Relaxed point defects in N7Mg3Li15 (P3m1)

Each is one defect in a periodic cell, named by the atoms that it adds and removes. Nearby atoms may have rearranged, and its site needn't be the most stable one. Unless it was free, the lattice is the bulk crystal's, which may come from another functional.

Li in place of one N atom (Li106Mg21N48, charge -2, atomic moments summing to 0.8 μB), relaxed in r2SCAN:
175
Lattice="-7.0546 -6.1095 0 -8.8182 3.0547 0 0 0 -21.1854" pbc="T T T"
N -12.342 -3.06 -21.172
N -5.288 -3.062 -21.177
N -8.813 3.05 -21.176
Mg -10.581 -4.08 -20.665
Mg -7.062 -4.078 -20.663
Mg -12.338 -1.019 -20.662
Mg -8.812 -1.021 -20.669
Mg -5.281 -1.027 -20.67
Mg -1.756 -1.024 -20.672
Mg -7.052 2.026 -20.665
Mg -12.341 -3.05 -18.957
Mg -8.815 -3.057 -18.955
Mg -5.291 -3.06 -18.957
Mg -10.568 -0.001 -18.957
Mg -7.045 -0.007 -18.957
Mg -3.52 0.001 -18.954
Mg -8.814 3.046 -18.956
N -10.58 -4.074 -18.468
N -7.056 -4.081 -18.475
N -12.337 -1.014 -18.478
N -8.81 -1.023 -18.478
N -5.283 -1.021 -18.479
N -1.759 -1.021 -18.479
N -7.047 2.029 -18.471
Li -8.808 -5.093 -17.501
Li -14.115 -2.048 -17.513
Li -10.571 -2.037 -17.498
Li -7.048 -2.042 -17.501
Li -3.524 -2.043 -17.522
Li -8.798 1.004 -17.501
Li -5.278 1.035 -17.505
Li -10.563 -4.077 -16.378
Li -7.058 -4.079 -16.38
Li -12.347 -1.034 -16.404
Li -8.802 -1.03 -16.384
Li -5.269 -0.979 -16.407
Li -1.763 -1.048 -16.408
Li -7.038 2.013 -16.381
N -8.798 -5.086 -15.514
N -14.104 -2.036 -15.546
N -10.572 -2.045 -15.513
N -7.068 -2.04 -15.526
N -3.499 -2.029 -15.548
N -8.804 0.986 -15.507
N -5.274 1.002 -15.503
Mg -5.28 -3 -14.955
Mg -12.334 -3.053 -14.895
Mg -8.815 -3.051 -14.882
Mg -10.595 -0.022 -14.912
Mg -7.036 -0.038 -14.874
Mg -3.474 -0.014 -14.896
Mg -8.818 3.024 -14.918
Li -14.18 -1.887 -13.613
Li -8.735 -5.069 -13.498
Li -7.02 -2.115 -13.49
Li -3.548 -2.062 -13.523
Li -10.603 -2.043 -13.489
Li -8.894 0.959 -13.501
Li -5.146 0.993 -13.51
Li -7.015 1.982 -12.989
N -5.285 -2.977 -12.778
N -12.311 -3.106 -12.694
N -8.771 2.995 -12.706
Li -10.572 -4.057 -12.556
N -8.795 -3.063 -12.578
Li -5.295 -1.007 -12.569
Li -1.723 -1.013 -12.604
N -10.618 -0.021 -12.637
N -7.059 0.005 -12.602
N -3.475 -0.004 -12.63
Li -12.43 -1.03 -12.516
Li -8.821 -1.016 -12.545
Li -6.974 -4.131 -12.363
Li -14.03 -2.521 -11.675
Li -8.915 -5.021 -11.39
Li -7.166 -2.117 -11.362
Li -3.42 -1.988 -11.414
Li -10.741 -1.888 -11.371
Li -5.564 1.087 -11.423
Li -8.446 1.223 -11.427
Li -5.219 -3.084 -10.775
Li -10.382 0.197 -10.596
Li -9.002 -2.998 -10.471
Li -0.199 -0.007 -10.508
Li -3.649 0.057 -10.516
Li -12.175 -3.195 -10.432
Li -7.071 -0.136 -10.434
N -8.895 -5.095 -9.391
Li -7.277 -3.875 -9.363
Li -14.197 -2.052 -9.399
N -3.509 -1.998 -9.389
Li -5.297 -1.104 -9.432
Li -1.82 -0.958 -9.353
Li -12.174 -0.916 -9.412
N -5.257 0.889 -9.391
N -8.914 1.047 -9.413
Li -10.6 -4.135 -9.266
N -10.575 -2.088 -9.335
N -7.174 -1.91 -9.337
Li -8.878 -0.966 -9.325
Li -7.029 1.791 -9.29
Li -3.585 -0.084 -8.31
Li -10.594 0.103 -8.311
Li -8.896 -2.969 -8.24
Li -5.335 -2.94 -8.162
Li -6.956 -0.129 -8.221
Li -12.264 -3.011 -8.057
Li -0.079 -0.004 -8.07
Li -8.924 -5.028 -7.33
Li -3.516 -2.072 -7.272
Li -8.77 0.943 -7.325
Li -5.267 0.981 -7.308
Li -7.148 -2.067 -7.246
Li -10.553 -1.903 -7.247
Li -14.127 -1.944 -6.963
Li -7.035 2.069 -6.312
Li -7.072 -4.065 -6.241
Li -10.581 -4.037 -6.157
N -8.83 -3.01 -6.18
Li -12.348 -0.997 -6.165
Li -5.294 -0.989 -6.177
Li -1.756 -1.004 -6.199
N -10.568 0.024 -6.233
N -7.049 0.013 -6.193
N -3.518 0.028 -6.22
N -5.274 -2.972 -6.088
Li -8.808 -0.989 -6.11
N -12.292 -3.039 -6.039
N -0.01 0.004 -6.045
Li -8.774 -5.104 -5.131
Li -10.611 -2.063 -5.077
Li -6.999 -2.059 -5.085
Li -3.573 -1.999 -5.098
Li -8.77 1.118 -5.131
Li -5.327 1.091 -5.118
Li -14.144 -2.138 -4.922
Li -8.812 -3.067 -4.16
Li -7.059 0.019 -4.17
Li -10.559 0.05 -4.193
Li -3.527 0.06 -4.177
Li -12.293 -3.075 -4.071
Li -5.269 -3.058 -4.118
Li -0.087 -0.019 -4.068
Li -8.82 -1.02 -3.069
Li -5.295 -1.023 -3.072
N -8.825 -5.093 -3.046
Li -10.574 -4.072 -3.01
Li -7.056 -4.072 -3.041
N -14.108 -2.039 -2.951
N -10.579 -2.037 -3.021
N -7.06 -2.04 -3.028
N -3.529 -2.039 -3.041
Li -12.333 -1.016 -3.043
Li -1.788 -1.024 -3.018
N -8.827 1.016 -3.048
N -5.292 1.016 -3.04
Li -7.061 2.029 -3.041
Li -5.29 -3.072 -1.987
Li -15.84 -3.041 -1.968
Li -12.378 -3.036 -1.967
Li -8.808 -3.03 -2.007
Li -10.568 -0.023 -2.023
Li -7.052 -0.022 -2.014
Li -3.551 -0.016 -2.016
Li -8.832 -5.092 -0.977
Li -10.578 -2.043 -0.957
Li -7.046 -2.042 -0.957
Li -3.515 -2.048 -0.97
Li -8.818 1.008 -0.971
Li -5.293 1.009 -0.967
Li -14.108 -2.029 -0.916
N -8.818 -3.058 -0.004
N -10.576 -0.005 -0.01
N -7.046 -0.007 -0.007
N -3.52 -0.006 -0.008

Li in place of one N atom (Li106Mg21N48, charge -1, atomic moments summing to 0.5 μB), loosely relaxed in r2SCAN:
175
Lattice="-7.0546 -6.1095 0 -8.8182 3.0547 0 0 0 -21.1854" pbc="T T T"
Mg -10.574 -4.079 -20.658
Mg -7.059 -4.083 -20.656
Mg -12.335 -1.024 -20.658
Mg -8.814 -1.021 -20.669
Mg -5.277 -1.024 -20.667
Mg -1.752 -1.019 -20.668
Mg -7.046 2.026 -20.658
Mg -12.336 -3.054 -18.959
Mg -8.814 -3.062 -18.952
Mg -5.286 -3.066 -18.955
Mg -10.566 -0.006 -18.954
Mg -7.038 -0.006 -18.954
Mg -3.513 -0.002 -18.956
Mg -8.813 3.045 -18.959
N -10.579 -4.078 -18.461
N -7.052 -4.082 -18.468
N -12.333 -1.02 -18.473
N -8.804 -1.025 -18.476
N -5.277 -1.025 -18.477
N -1.755 -1.028 -18.475
N -7.045 2.03 -18.464
Li -8.806 -5.095 -17.501
Li -14.107 -2.054 -17.513
Li -10.564 -2.039 -17.499
Li -7.042 -2.044 -17.501
Li -3.521 -2.049 -17.523
Li -8.792 1.003 -17.502
Li -5.277 1.029 -17.507
Li -10.568 -4.079 -16.38
Li -7.048 -4.088 -16.384
Li -1.764 -1.053 -16.413
Li -12.343 -1.04 -16.407
Li -8.795 -1.025 -16.389
Li -5.261 -0.981 -16.412
Li -7.028 2.009 -16.38
N -8.794 -5.09 -15.505
N -14.099 -2.042 -15.536
N -10.565 -2.049 -15.504
N -7.063 -2.042 -15.518
N -3.495 -2.03 -15.538
N -8.796 0.981 -15.495
N -5.272 0.997 -15.487
Mg -5.279 -3.002 -14.967
Mg -12.327 -3.052 -14.894
Mg -8.807 -3.054 -14.906
Mg -10.591 -0.028 -14.916
Mg -7.032 -0.048 -14.879
Mg -3.467 -0.013 -14.903
Mg -8.817 3.016 -14.931
Li -14.208 -1.881 -13.614
Li -8.708 -5.052 -13.5
Li -10.579 -2.059 -13.487
Li -7.027 -2.138 -13.481
Li -3.55 -2.066 -13.527
Li -8.889 0.936 -13.502
Li -5.123 1.001 -13.506
Li -7.014 1.973 -13.031
N -5.283 -2.98 -12.783
N -12.299 -3.124 -12.68
N -8.767 2.993 -12.696
Li -10.555 -4.067 -12.551
Li -12.423 -1.028 -12.551
Li -5.302 -1.009 -12.586
Li -1.713 -1.011 -12.641
N -10.61 -0.021 -12.622
N -7.063 0.004 -12.555
N -3.477 -0.011 -12.596
N -8.781 -3.079 -12.544
Li -8.816 -1.032 -12.53
Li -6.953 -4.139 -12.337
Li -13.986 -2.545 -11.689
Li -8.891 -5.051 -11.403
Li -10.778 -1.878 -11.383
Li -3.381 -1.929 -11.436
Li -5.558 1.081 -11.436
Li -8.465 1.218 -11.449
Li -7.153 -2.127 -11.332
Li -5.145 -3.085 -10.825
Li -10.373 0.197 -10.588
Li -9.06 -3.025 -10.478
Li -0.156 -0.004 -10.506
Li -3.636 0.092 -10.492
Li -12.138 -3.218 -10.416
Li -7.102 -0.128 -10.41
Li -14.125 -1.992 -9.492
Li -5.287 -1.081 -9.456
N -8.873 -5.086 -9.368
Li -7.284 -3.885 -9.389
N -3.493 -1.982 -9.4
Li -1.817 -0.953 -9.373
Li -12.138 -0.888 -9.415
N -8.893 1.038 -9.395
N -10.559 -2.085 -9.325
N -7.145 -1.92 -9.266
Li -8.872 -0.974 -9.312
N -5.263 0.922 -9.35
Li -7.051 1.805 -9.276
Li -10.584 -4.133 -9.205
Li -3.587 -0.103 -8.3
Li -10.583 0.123 -8.319
Li -8.88 -2.94 -8.247
Li -5.389 -2.895 -8.232
Li -6.945 -0.142 -8.213
Li -12.266 -2.991 -8.08
Li -0.127 -0.026 -8.125
Li -8.935 -5.018 -7.302
Li -3.543 -2.109 -7.283
Li -8.786 0.918 -7.304
Li -5.248 0.988 -7.281
Li -7.152 -2.044 -7.189
Li -10.547 -1.894 -7.246
Li -14.154 -1.922 -6.994
Li -7.06 2.068 -6.288
Li -7.099 -4.061 -6.172
N -8.848 -3.019 -6.193
Li -12.371 -1.001 -6.163
Li -5.309 -0.988 -6.18
Li -1.784 -1.007 -6.219
N -10.601 0.02 -6.243
N -7.077 0.027 -6.196
N -3.551 0.036 -6.217
Li -10.602 -4.03 -6.149
N -12.348 -3.041 -6.073
N -5.326 -2.988 -6.133
Li -8.829 -0.989 -6.088
N -0.04 0.008 -6.092
Li -8.815 -5.123 -5.124
Li -10.628 -2.052 -5.082
Li -7.005 -2.04 -5.053
Li -3.573 -1.986 -5.108
Li -8.797 1.127 -5.126
Li -5.345 1.077 -5.113
Li -14.125 -2.149 -4.94
Li -8.837 -3.072 -4.15
Li -10.584 0.05 -4.184
Li -3.556 0.061 -4.158
Li -12.297 -3.085 -4.069
Li -5.267 -3.07 -4.125
Li -7.085 0.039 -4.149
Li -0.092 -0.002 -4.079
N -8.821 -5.091 -3.064
N -3.533 -2.041 -3.065
Li -8.827 -1.017 -3.062
Li -5.301 -1.024 -3.065
N -8.828 1.022 -3.07
N -5.292 1.018 -3.057
Li -10.573 -4.073 -2.99
Li -7.058 -4.067 -3.029
N -14.107 -2.036 -2.979
N -10.579 -2.04 -3.047
N -7.063 -2.035 -3.038
Li -12.334 -1.018 -3.036
Li -1.791 -1.02 -3.022
Li -7.065 2.033 -3.021
Li -5.289 -3.068 -1.989
Li -15.848 -3.042 -1.975
Li -12.376 -3.033 -1.968
Li -8.802 -3.025 -2.003
Li -10.568 -0.016 -2.02
Li -7.048 -0.031 -2.004
Li -3.551 -0.021 -2.01
Li -8.828 -5.091 -0.971
Li -10.575 -2.04 -0.954
Li -3.516 -2.049 -0.964
Li -8.815 1.009 -0.968
Li -5.292 1.011 -0.96
Li -14.109 -2.028 -0.917
Li -7.043 -2.044 -0.945
N -12.337 -3.062 -0.001
N -8.812 -3.057 -0.012
N -5.286 -3.061 -0.002
N -10.577 -0.001 -0.02
N -7.045 -0.008 -0.012
N -3.516 -0.003 -0.02
N -8.806 3.048 -0.005

Mg in place of one N atom (Li105Mg22N48, charge +1, atomic moments summing to 0.8 μB), loosely relaxed in r2SCAN:
175
Lattice="-7.0546 -6.1095 0 -8.8182 3.0547 0 0 0 -21.1854" pbc="T T T"
Mg -10.577 -4.062 -20.657
Mg -7.056 -4.063 -20.656
Mg -12.337 -1.008 -20.658
Mg -8.823 -1.01 -20.666
Mg -5.291 -1.006 -20.666
Mg -1.768 -1.005 -20.659
Mg -7.05 2.04 -20.66
Mg -7.057 -6.106 -18.964
Mg -8.828 -3.051 -18.968
Mg -5.296 -3.053 -18.967
Mg -12.341 -3.046 -18.971
Mg -10.58 0.004 -18.967
Mg -7.051 -0.003 -18.965
Mg -3.523 0.004 -18.967
N -10.585 -4.071 -18.46
N -7.065 -4.065 -18.469
N -12.344 -1.009 -18.47
N -8.818 -1.013 -18.468
N -5.287 -1.013 -18.468
N -1.764 -1.017 -18.463
N -7.053 2.036 -18.471
Li -8.818 -5.086 -17.527
Li -14.112 -2.03 -17.549
Li -10.576 -2.027 -17.523
Li -7.053 -2.028 -17.524
Li -3.53 -2.031 -17.527
Li -8.817 1.022 -17.522
Li -5.291 1.035 -17.529
Li -10.572 -4.071 -16.418
Li -7.053 -4.071 -16.429
Li -12.347 -1.019 -16.434
Li -8.808 -1.01 -16.417
Li -5.292 -0.982 -16.429
Li -1.773 -1.02 -16.423
Li -7.056 2.043 -16.43
N -14.108 -2.025 -15.557
N -8.82 -5.074 -15.502
N -10.578 -2.026 -15.502
N -7.061 -2.021 -15.506
N -3.513 -2.019 -15.509
N -8.814 1.022 -15.497
N -5.289 1.017 -15.499
Mg -7.062 -6.101 -14.956
Mg -12.342 -3.052 -14.954
Mg -5.285 -3.023 -14.975
Mg -8.818 -3.04 -14.942
Mg -10.581 0.006 -14.946
Mg -7.055 0.008 -14.929
Mg -3.517 0.01 -14.941
Li -14.122 -1.985 -13.665
Li -8.8 -5.078 -13.53
Li -10.616 -2.057 -13.535
Li -7.015 -2.069 -13.542
Li -3.541 -2.033 -13.542
Li -5.253 1.038 -13.533
Li -8.838 1.062 -13.534
N -5.299 -3.044 -12.668
Li -8.829 -1.009 -12.685
Li -7.051 -4.085 -12.552
Li -10.588 -4.049 -12.604
N -12.333 -3.031 -12.643
Li -12.363 -0.985 -12.61
Li -5.297 -1.034 -12.638
Li -1.749 -0.997 -12.623
N -10.588 0.017 -12.553
N -3.531 0.009 -12.555
Li -7.02 2.032 -12.636
N -8.804 3.05 -12.641
N -8.822 -3.046 -12.545
N -7.055 -0.008 -12.546
Li -14.087 -2.104 -11.759
Li -7.193 -2.081 -11.472
Li -3.442 -2.008 -11.452
Li -10.641 -1.88 -11.454
Li -8.657 0.984 -11.461
Li -8.869 -5.018 -11.433
Li -5.323 0.907 -11.445
Li -12.165 -3.216 -10.576
Li -5.303 -2.859 -10.621
Li -0.184 -0.108 -10.589
Li -8.99 -2.969 -10.516
Li -7.024 -0.177 -10.508
Li -3.549 -0.014 -10.482
Li -10.455 0.164 -10.524
N -8.792 -5.113 -9.381
Li -10.531 -4.147 -9.357
Li -7.331 -3.818 -9.359
N -10.575 -2.094 -9.379
N -3.501 -1.969 -9.385
N -7.095 -1.915 -9.384
Li -8.849 -0.985 -9.362
Li -5.259 -1.001 -9.369
Li -1.812 -0.98 -9.364
Li -12.051 -0.826 -9.362
N -5.186 0.945 -9.384
N -8.897 1.015 -9.381
Mg -14.132 -2.069 -9.317
Li -7.021 1.654 -9.35
Li -3.549 -0.02 -8.265
Li -8.977 -2.958 -8.222
Li -7.036 -0.186 -8.223
Li -10.462 0.144 -8.226
Li -12.151 -3.21 -8.145
Li -5.298 -2.832 -8.123
Li -0.198 -0.124 -8.137
Li -8.872 -5.023 -7.258
Li -7.165 -2.081 -7.197
Li -3.442 -2.001 -7.238
Li -10.625 -1.909 -7.218
Li -5.303 0.905 -7.248
Li -8.703 0.973 -7.213
Li -14.097 -2.056 -6.868
Li -10.588 -4.052 -6.152
Li -7.065 -4.084 -6.188
N -8.83 -3.045 -6.233
Li -12.358 -0.978 -6.157
N -10.583 0.021 -6.233
N -7.055 -0.012 -6.235
N -3.531 0.006 -6.233
Li -7.015 2.035 -6.173
N -12.319 -3.032 -6.129
N -5.307 -3.033 -6.109
Li -8.831 -1.011 -6.091
Li -5.297 -1.031 -6.126
Li -1.745 -1.001 -6.137
N -8.815 3.045 -6.13
Li -8.809 -5.089 -5.082
Li -10.631 -2.053 -5.066
Li -7.019 -2.068 -5.061
Li -3.542 -2.028 -5.076
Li -5.259 1.038 -5.076
Li -8.805 1.067 -5.066
Li -14.123 -2.001 -4.881
Li -12.325 -3.079 -4.077
Li -8.834 -3.05 -4.134
Li -5.276 -2.98 -4.061
Li -10.582 0.02 -4.133
Li -7.036 -0.003 -4.137
Li -3.515 0 -4.123
Li -0.047 -0.01 -4.075
N -8.818 -5.088 -3.075
N -10.573 -2.031 -3.07
N -7.051 -2.026 -3.067
N -3.524 -2.029 -3.073
N -8.818 1.019 -3.072
N -5.287 1.025 -3.074
Li -10.579 -4.07 -3.006
Li -7.062 -4.061 -3.014
N -14.108 -2.033 -2.971
Li -12.337 -1.013 -3.008
Li -8.817 -1.014 -3.04
Li -5.29 -1.002 -2.989
Li -1.766 -1.019 -2.993
Li -7.059 2.03 -3.011
Li -5.295 -3.09 -1.959
Li -15.838 -3.027 -1.965
Li -12.376 -3.034 -1.966
Li -8.817 -3.033 -1.994
Li -10.567 -0.008 -1.995
Li -7.076 -0.002 -1.995
Li -3.525 0.014 -1.991
Li -3.521 -2.029 -0.954
Li -5.298 1.02 -0.952
Li -8.816 -5.081 -0.949
Li -14.105 -2.035 -0.896
Li -10.579 -2.036 -0.944
Li -7.05 -2.028 -0.944
Li -8.823 1.028 -0.946
N -7.053 -6.105 -0.003
N -12.34 -3.049 -0.005
N -8.815 -3.046 -0.02
N -5.287 -3.046 -0.002
N -10.58 0.013 -0.02
N -7.057 0.006 -0.018
N -3.528 0.012 -0.021

Mg in place of one N atom (Li105Mg22N48, charge +3), relaxed in r2SCAN:
175
Lattice="-7.0546 -6.1095 0 -8.8182 3.0547 0 0 0 -21.1854" pbc="T T T"
Mg -7.053 -4.072 -20.959
Mg -10.562 -4.087 -20.776
Mg -5.312 -1.026 -20.775
Mg -7.046 2.063 -20.775
Mg -12.331 -1.021 -20.74
Mg -8.819 -1.004 -20.741
Mg -1.775 -1.023 -20.743
Mg -12.31 -3.08 -19.083
Mg -7.049 0.037 -19.086
Mg -3.563 -0.018 -19.086
Mg -8.853 -3.031 -19.025
Mg -5.25 -3.037 -19.026
Mg -10.58 0.003 -19.027
Mg -8.819 3.007 -19.024
N -10.57 -4.102 -18.497
N -12.345 -1.037 -18.484
N -8.805 -1.007 -18.485
N -5.31 -1.019 -18.497
N -1.786 -1.007 -18.484
N -7.032 2.055 -18.491
Li -10.623 -2.018 -17.56
Li -3.496 -2.007 -17.565
Li -8.801 0.973 -17.555
Li -5.295 1.014 -17.575
Li -9.093 -5.24 -17.48
Li -13.844 -2.204 -17.476
Li -7.045 -1.722 -17.473
Mg -7.056 -4.075 -16.441
Li -10.707 -3.981 -16.433
Li -1.732 -1.119 -16.416
Li -8.921 -0.999 -16.414
Li -5.145 -0.96 -16.432
Li -12.276 -0.936 -16.416
Li -7.068 1.882 -16.426
N -8.694 -5.028 -15.452
N -7.061 -2.174 -15.452
N -14.228 -1.962 -15.452
N -10.676 -2.008 -15.509
N -3.457 -1.967 -15.508
N -8.789 0.923 -15.506
N -5.288 1.02 -15.515
Mg -12.424 -3.034 -14.886
Mg -7.027 -0.075 -14.885
Mg -10.58 0.001 -14.851
Mg -3.474 0.063 -14.886
Mg -8.991 -2.974 -14.839
Mg -5.137 -2.943 -14.837
Mg -8.801 2.865 -14.839
Li -7.055 -4.077 -14.006
Li -10.723 -1.989 -13.466
Li -3.407 -1.933 -13.468
Li -8.787 0.864 -13.467
Li -5.289 1.023 -13.51
Li -8.829 -5.118 -13.415
Li -14.081 -2.032 -13.414
Li -7.077 -2.018 -13.415
N -7.029 -6.055 -12.624
Li -10.595 -4.047 -12.568
N -8.788 -3.102 -12.627
N -5.352 -3.059 -12.626
N -12.368 -3.033 -12.585
Li -5.261 -1.015 -12.577
N -10.582 0.001 -12.585
N -7.06 -0.029 -12.584
N -3.499 0.011 -12.584
Li -7.068 2.015 -12.57
Li -8.854 -1.085 -12.493
Li -12.385 -0.95 -12.498
Li -1.682 -1.014 -12.497
Li -7.055 -4.069 -11.987
Li -8.975 -5.117 -11.358
Li -14.01 -2.161 -11.359
Li -10.637 -2.042 -11.371
Li -3.505 -1.986 -11.373
Li -6.987 -1.884 -11.358
Li -8.785 0.973 -11.37
Li -5.291 1.014 -11.414
Li -12.306 -3.112 -10.397
Li -5.271 -3.072 -10.438
Li -8.811 -3.028 -10.44
Li -10.582 0.001 -10.438
Li -3.596 -0.009 -10.396
Li -0.023 -0.007 -10.437
Li -7.026 0.066 -10.394
N -8.808 -5.096 -9.412
N -14.108 -2.032 -9.412
N -10.575 -2.044 -9.41
N -7.056 -2.044 -9.412
N -3.531 -2.04 -9.411
Li -12.34 -1.028 -9.351
Li -8.816 -1.014 -9.351
Li -1.771 -1.023 -9.35
N -8.813 1.022 -9.409
N -5.288 1.015 -9.421
Li -10.564 -4.082 -9.323
Li -7.054 -4.076 -9.301
Li -5.305 -1.035 -9.321
Li -7.059 2.052 -9.32
Li -5.277 -3.065 -8.277
Li -12.339 -3.042 -8.258
Li -8.82 -3.038 -8.278
Li -10.583 -0.002 -8.275
Li -7.071 -0.003 -8.257
Li -3.521 -0.013 -8.257
Li -0.017 -0.01 -8.276
Li -8.814 -5.082 -7.307
Li -14.119 -2.04 -7.307
Li -10.573 -2.032 -7.303
Li -7.048 -2.048 -7.307
Li -3.526 -2.048 -7.304
Li -8.827 1.02 -7.303
Li -5.291 1.017 -7.313
N -12.351 -3.056 -6.267
N -8.821 -3.054 -6.269
N -5.295 -3.056 -6.268
N -10.586 0 -6.266
N -7.057 0 -6.267
N -3.531 0.002 -6.267
N -0.005 0.001 -6.268
Li -10.584 -4.07 -6.235
Li -7.055 -4.072 -6.23
Li -12.348 -1.023 -6.233
Li -8.813 -1.016 -6.233
Li -5.289 -1.017 -6.235
Li -1.768 -1.013 -6.234
Li -7.056 2.035 -6.235
Li -8.819 -5.086 -5.16
Li -14.115 -2.044 -5.159
Li -10.573 -2.034 -5.155
Li -7.047 -2.04 -5.159
Li -3.527 -2.046 -5.157
Li -8.825 1.021 -5.156
Li -5.29 1.017 -5.16
Li -5.284 -3.068 -4.21
Li -12.342 -3.047 -4.222
Li -8.813 -3.045 -4.21
Li -10.584 -0.001 -4.208
Li -7.065 0 -4.222
Li -3.524 -0.011 -4.223
Li -0.016 -0.002 -4.21
N -8.811 -5.098 -3.122
Li -10.571 -4.092 -3.142
Li -7.055 -4.077 -3.128
N -14.105 -2.035 -3.121
N -10.575 -2.046 -3.115
N -7.056 -2.042 -3.121
N -3.532 -2.039 -3.116
Li -12.345 -1.024 -3.11
Li -8.816 -1.021 -3.112
Li -5.309 -1.025 -3.142
Li -1.765 -1.021 -3.11
N -8.811 1.022 -3.114
N -5.288 1.015 -3.123
Li -7.048 2.049 -3.142
Li -15.85 -3.057 -2.077
Li -12.292 -3.091 -2.102
Li -8.83 -3.074 -2.078
Li -5.301 -3.037 -2.079
Li -10.577 -0.001 -2.076
Li -3.584 -0.032 -2.104
Li -7.051 0.062 -2.102
Li -8.879 -5.168 -1.091
Li -14.01 -2.051 -1.089
Li -7.089 -1.948 -1.09
Li -10.588 -2.026 -1.042
Li -3.511 -2.04 -1.044
Li -8.822 1.006 -1.04
Li -5.288 1.015 -1.042
N -12.324 -3.054 -0.071
N -7.061 0.018 -0.071
N -3.536 -0.014 -0.073
N -5.286 -3.066 -0.035
N -8.808 -3.046 -0.033
N -10.58 0.001 -0.044
N -0.009 0.003 -0.032
